Relaxed structures from a DFT study of SiH4 adsorbed on bare α-MoO3(010)

They can include metastable forms and reference structures, such as a clean host or a free molecule. Learned potentials proposed many of the starting structures, and made any amorphous part.

A slab (H4Mo18O54Si), relaxed in r2SCAN+rVV10 with the first 27 atoms held:
77
Lattice="11.0355 0 0 0 11.7096 0 0 0 23" pbc="T T F"
O 2.753 3.767 5
O 6.432 3.767 5
O 10.111 3.767 5
O 2.753 7.671 5
O 6.432 7.671 5
O 10.111 7.671 5
O 2.753 11.574 5
O 6.432 11.574 5
O 10.111 11.574 5
Mo 2.754 3.602 6.657
Mo 6.432 3.602 6.657
Mo 10.111 3.602 6.657
Mo 2.754 7.505 6.657
Mo 6.432 7.505 6.657
Mo 10.111 7.505 6.657
Mo 2.754 11.409 6.657
Mo 6.432 11.409 6.657
Mo 10.111 11.409 6.657
O 2.754 1.868 6.876
O 6.432 1.868 6.876
O 10.111 1.868 6.876
O 2.754 5.771 6.876
O 6.432 5.771 6.876
O 10.111 5.771 6.876
O 2.754 9.674 6.876
O 6.432 9.674 6.876
O 10.111 9.674 6.876
O 0.915 3.901 7.191
O 4.593 3.9 7.193
O 8.271 3.901 7.19
O 0.914 7.804 7.196
O 4.593 7.803 7.191
O 8.273 7.805 7.198
O 0.913 11.704 7.197
O 4.593 11.707 7.191
O 8.273 11.703 7.197
O 2.754 3.896 9.029
O 6.43 3.896 9.027
O 10.112 3.896 9.025
O 2.755 7.801 9.024
O 6.431 7.801 9.022
O 10.111 7.804 9.039
O 2.755 11.704 9.022
O 6.431 11.704 9.023
O 10.11 11.701 9.059
O 0.913 2.026 9.329
O 4.593 2.026 9.342
O 8.273 2.029 9.317
O 0.914 5.927 9.335
O 4.593 5.93 9.341
O 8.272 5.925 9.326
O 4.594 9.833 9.338
O 0.918 9.833 9.367
O 8.267 9.833 9.383
Mo 0.92 0.294 9.572
Mo 4.593 0.291 9.563
Mo 8.266 0.299 9.57
Mo 0.914 4.193 9.562
Mo 4.593 4.195 9.565
Mo 8.272 4.192 9.558
Mo 0.918 8.095 9.569
Mo 4.593 8.098 9.563
Mo 8.268 8.092 9.568
O 4.593 0.125 11.221
O 0.969 0.159 11.232
O 8.222 0.181 11.232
O 0.912 4.029 11.22
O 4.594 4.032 11.223
O 8.274 4.03 11.217
O 0.942 7.906 11.224
O 4.594 7.937 11.221
O 8.248 7.883 11.221
H 10.083 9.933 11.838
Si 9.804 10.062 13.289
H 8.361 9.835 13.528
H 10.184 11.423 13.728
H 10.606 9.05 14.015

A slab (H4Mo18O54Si), relaxed in r2SCAN+rVV10 with the first 27 atoms held:
77
Lattice="11.0355 0 0 0 11.7096 0 0 0 23" pbc="T T F"
O 2.753 3.767 5
O 6.432 3.767 5
O 10.111 3.767 5
O 2.753 7.671 5
O 6.432 7.671 5
O 10.111 7.671 5
O 2.753 11.574 5
O 6.432 11.574 5
O 10.111 11.574 5
Mo 2.754 3.602 6.657
Mo 6.432 3.602 6.657
Mo 10.111 3.602 6.657
Mo 2.754 7.505 6.657
Mo 6.432 7.505 6.657
Mo 10.111 7.505 6.657
Mo 2.754 11.409 6.657
Mo 6.432 11.409 6.657
Mo 10.111 11.409 6.657
O 2.754 1.868 6.876
O 6.432 1.868 6.876
O 10.111 1.868 6.876
O 2.754 5.771 6.876
O 6.432 5.771 6.876
O 10.111 5.771 6.876
O 2.754 9.674 6.876
O 6.432 9.674 6.876
O 10.111 9.674 6.876
O 0.916 0 7.199
O 0.916 3.895 7.197
O 4.591 3.897 7.197
O 8.272 3.9 7.191
O 0.914 7.804 7.19
O 4.593 7.804 7.191
O 8.271 7.803 7.192
O 4.592 11.708 7.196
O 8.272 11.707 7.19
O 6.434 3.897 9.023
O 10.111 3.897 9.025
O 2.755 7.799 9.024
O 6.433 7.799 9.028
O 10.109 7.799 9.026
O 2.754 11.708 9.04
O 6.434 11.705 9.022
O 10.109 11.704 9.022
O 2.752 3.894 9.058
O 8.272 2.027 9.339
O 0.916 5.934 9.311
O 4.591 5.93 9.329
O 8.271 5.929 9.342
O 0.914 9.828 9.323
O 4.593 9.831 9.334
O 8.271 9.833 9.34
O 0.91 2.026 9.392
O 4.596 2.027 9.368
Mo 0.911 0.285 9.569
Mo 4.596 0.288 9.57
Mo 8.271 0.292 9.562
Mo 0.91 4.205 9.572
Mo 4.598 4.198 9.573
Mo 8.271 4.194 9.564
Mo 0.915 8.095 9.557
Mo 4.593 8.097 9.561
Mo 8.271 8.098 9.564
O 0.889 0.067 11.222
O 4.623 0.099 11.224
O 8.272 0.129 11.22
O 8.271 4.029 11.221
O 0.87 4.096 11.234
O 4.643 4.064 11.233
O 0.916 7.934 11.215
O 4.591 7.934 11.219
O 8.273 7.936 11.222
H 2.711 2.112 11.823
Si 2.401 2.158 13.274
H 0.938 2.05 13.465
H 2.891 3.443 13.822
H 3.085 1.025 13.938

A slab (H4Mo18O54Si), relaxed in r2SCAN+rVV10 with the first 27 atoms held:
77
Lattice="11.0355 0 0 0 11.7096 0 0 0 23" pbc="T T F"
O 2.753 3.767 5
O 6.432 3.767 5
O 10.111 3.767 5
O 2.753 7.671 5
O 6.432 7.671 5
O 10.111 7.671 5
O 2.753 11.574 5
O 6.432 11.574 5
O 10.111 11.574 5
Mo 2.754 3.602 6.657
Mo 6.432 3.602 6.657
Mo 10.111 3.602 6.657
Mo 2.754 7.505 6.657
Mo 6.432 7.505 6.657
Mo 10.111 7.505 6.657
Mo 2.754 11.409 6.657
Mo 6.432 11.409 6.657
Mo 10.111 11.409 6.657
O 2.754 1.868 6.876
O 6.432 1.868 6.876
O 10.111 1.868 6.876
O 2.754 5.771 6.876
O 6.432 5.771 6.876
O 10.111 5.771 6.876
O 2.754 9.674 6.876
O 6.432 9.674 6.876
O 10.111 9.674 6.876
O 0.916 0 7.199
O 0.916 3.895 7.197
O 4.591 3.897 7.197
O 8.272 3.9 7.191
O 0.914 7.804 7.19
O 4.593 7.803 7.192
O 8.271 7.803 7.193
O 4.592 11.708 7.196
O 8.272 11.707 7.19
O 6.434 3.897 9.024
O 10.111 3.897 9.025
O 2.755 7.799 9.025
O 6.433 7.799 9.029
O 10.109 7.799 9.026
O 2.754 11.707 9.04
O 6.434 11.704 9.022
O 10.109 11.704 9.022
O 2.752 3.894 9.058
O 8.272 2.027 9.339
O 0.916 5.933 9.312
O 4.591 5.93 9.33
O 8.271 5.929 9.342
O 0.915 9.827 9.324
O 4.593 9.831 9.334
O 8.271 9.833 9.34
O 0.91 2.026 9.391
O 4.596 2.026 9.367
Mo 0.911 0.285 9.569
Mo 4.596 0.288 9.569
Mo 8.271 0.292 9.562
Mo 0.91 4.204 9.572
Mo 4.598 4.197 9.573
Mo 8.271 4.194 9.564
Mo 0.915 8.095 9.557
Mo 4.593 8.097 9.562
Mo 8.272 8.098 9.564
O 0.889 0.069 11.222
O 4.625 0.1 11.224
O 8.272 0.129 11.22
O 8.271 4.029 11.222
O 0.871 4.095 11.234
O 4.64 4.062 11.233
O 0.916 7.933 11.216
O 4.59 7.934 11.22
O 8.273 7.936 11.222
H 2.712 2.11 11.827
Si 2.403 2.116 13.279
H 0.937 2.052 13.467
H 3.047 0.938 13.904
H 2.937 3.364 13.87

A slab (H4Mo18O54Si), relaxed in r2SCAN+rVV10 with the first 27 atoms held:
77
Lattice="11.0355 0 0 0 11.7096 0 0 0 23" pbc="T T F"
O 2.753 3.767 5
O 6.432 3.767 5
O 10.111 3.767 5
O 2.753 7.671 5
O 6.432 7.671 5
O 10.111 7.671 5
O 2.753 11.574 5
O 6.432 11.574 5
O 10.111 11.574 5
Mo 2.754 3.602 6.657
Mo 6.432 3.602 6.657
Mo 10.111 3.602 6.657
Mo 2.754 7.505 6.657
Mo 6.432 7.505 6.657
Mo 10.111 7.505 6.657
Mo 2.754 11.409 6.657
Mo 6.432 11.409 6.657
Mo 10.111 11.409 6.657
O 2.754 1.868 6.876
O 6.432 1.868 6.876
O 10.111 1.868 6.876
O 2.754 5.771 6.876
O 6.432 5.771 6.876
O 10.111 5.771 6.876
O 2.754 9.674 6.876
O 6.432 9.674 6.876
O 10.111 9.674 6.876
O 4.58 3.884 7.166
O 8.284 3.883 7.163
O 0.915 7.796 7.205
O 4.586 7.79 7.19
O 8.278 7.791 7.187
O 0.915 11.682 7.235
O 4.587 11.696 7.18
O 8.278 11.696 7.18
O 0.916 3.952 7.284
O 2.722 3.895 8.974
O 6.434 3.932 9.036
O 10.142 3.895 8.967
O 6.432 7.829 9.035
O 10.172 7.832 9.041
O 2.715 11.707 8.994
O 10.149 11.707 8.994
O 6.433 0.029 9.053
O 0.913 1.981 9.057
O 2.689 7.83 9.053
Mo 0.915 0.291 9.448
O 4.562 1.997 9.356
O 8.304 2 9.359
Mo 0.914 4.11 9.434
O 4.556 5.89 9.374
O 8.31 5.893 9.362
O 4.564 9.794 9.378
O 8.3 9.796 9.377
Mo 4.596 0.19 9.589
Mo 8.268 0.195 9.589
Mo 4.6 4.085 9.588
Mo 8.268 4.092 9.586
Mo 4.593 7.993 9.601
Mo 8.27 7.997 9.595
Mo 0.911 8.144 9.648
O 0.913 9.928 9.589
O 0.911 5.81 9.667
O 0.908 3.417 11.165
O 4.58 3.965 11.25
O 8.302 3.982 11.247
O 4.562 0.105 11.252
O 8.302 0.105 11.251
O 0.92 0.676 11.255
O 0.898 7.914 11.299
O 4.619 7.891 11.261
O 8.256 7.885 11.255
Si 0.944 2.09 12.16
H 2.852 5.535 12.44
H 2.242 5.959 12.419
H 2.215 2.11 12.9
H 10.757 2.102 12.978

A slab (H4Mo18O54Si), relaxed in r2SCAN+rVV10 with the first 27 atoms held:
77
Lattice="11.0355 0 0 0 11.7096 0 0 0 23" pbc="T T F"
O 2.753 3.767 5
O 6.432 3.767 5
O 10.111 3.767 5
O 2.753 7.671 5
O 6.432 7.671 5
O 10.111 7.671 5
O 2.753 11.574 5
O 6.432 11.574 5
O 10.111 11.574 5
Mo 2.754 3.602 6.657
Mo 6.432 3.602 6.657
Mo 10.111 3.602 6.657
Mo 2.754 7.505 6.657
Mo 6.432 7.505 6.657
Mo 10.111 7.505 6.657
Mo 2.754 11.409 6.657
Mo 6.432 11.409 6.657
Mo 10.111 11.409 6.657
O 2.754 1.868 6.876
O 6.432 1.868 6.876
O 10.111 1.868 6.876
O 2.754 5.771 6.876
O 6.432 5.771 6.876
O 10.111 5.771 6.876
O 2.754 9.674 6.876
O 6.432 9.674 6.876
O 10.111 9.674 6.876
O 4.581 3.89 7.171
O 8.283 3.889 7.167
O 0.915 7.782 7.219
O 4.584 7.799 7.171
O 8.279 7.8 7.168
O 4.58 11.703 7.163
O 8.284 11.702 7.163
O 0.915 0.004 7.28
O 0.916 3.855 7.294
O 6.432 0.028 9.007
O 2.753 3.921 9.001
O 6.433 3.886 9.006
O 10.113 3.922 8.991
O 2.776 7.814 9.046
O 6.432 7.821 8.98
O 10.087 7.814 9.031
O 2.751 11.701 9.007
O 10.113 11.7 9.006
O 4.583 2.003 9.334
O 8.281 2.004 9.34
O 4.609 9.843 9.345
O 8.254 9.841 9.349
O 4.618 5.898 9.368
O 8.246 5.899 9.352
O 0.916 9.76 9.432
Mo 0.915 4.081 9.498
O 0.916 5.865 9.466
Mo 0.915 11.54 9.503
Mo 4.596 0.241 9.572
Mo 8.27 0.24 9.573
Mo 4.603 4.144 9.57
Mo 8.268 4.146 9.568
Mo 0.911 7.812 9.64
Mo 4.595 8.072 9.568
Mo 8.272 8.069 9.563
O 0.914 1.964 9.741
O 0.907 0.086 11.238
O 4.568 0.117 11.234
O 8.298 0.114 11.235
O 0.893 3.841 11.238
O 4.583 3.984 11.23
O 8.306 4.002 11.229
O 4.611 7.935 11.228
O 8.275 7.92 11.222
O 0.886 7.864 11.295
Si 0.898 1.967 11.427
H 2.181 1.967 12.146
H 10.638 1.957 12.121
H 3.09 5.766 12.509
H 2.395 6.019 12.577
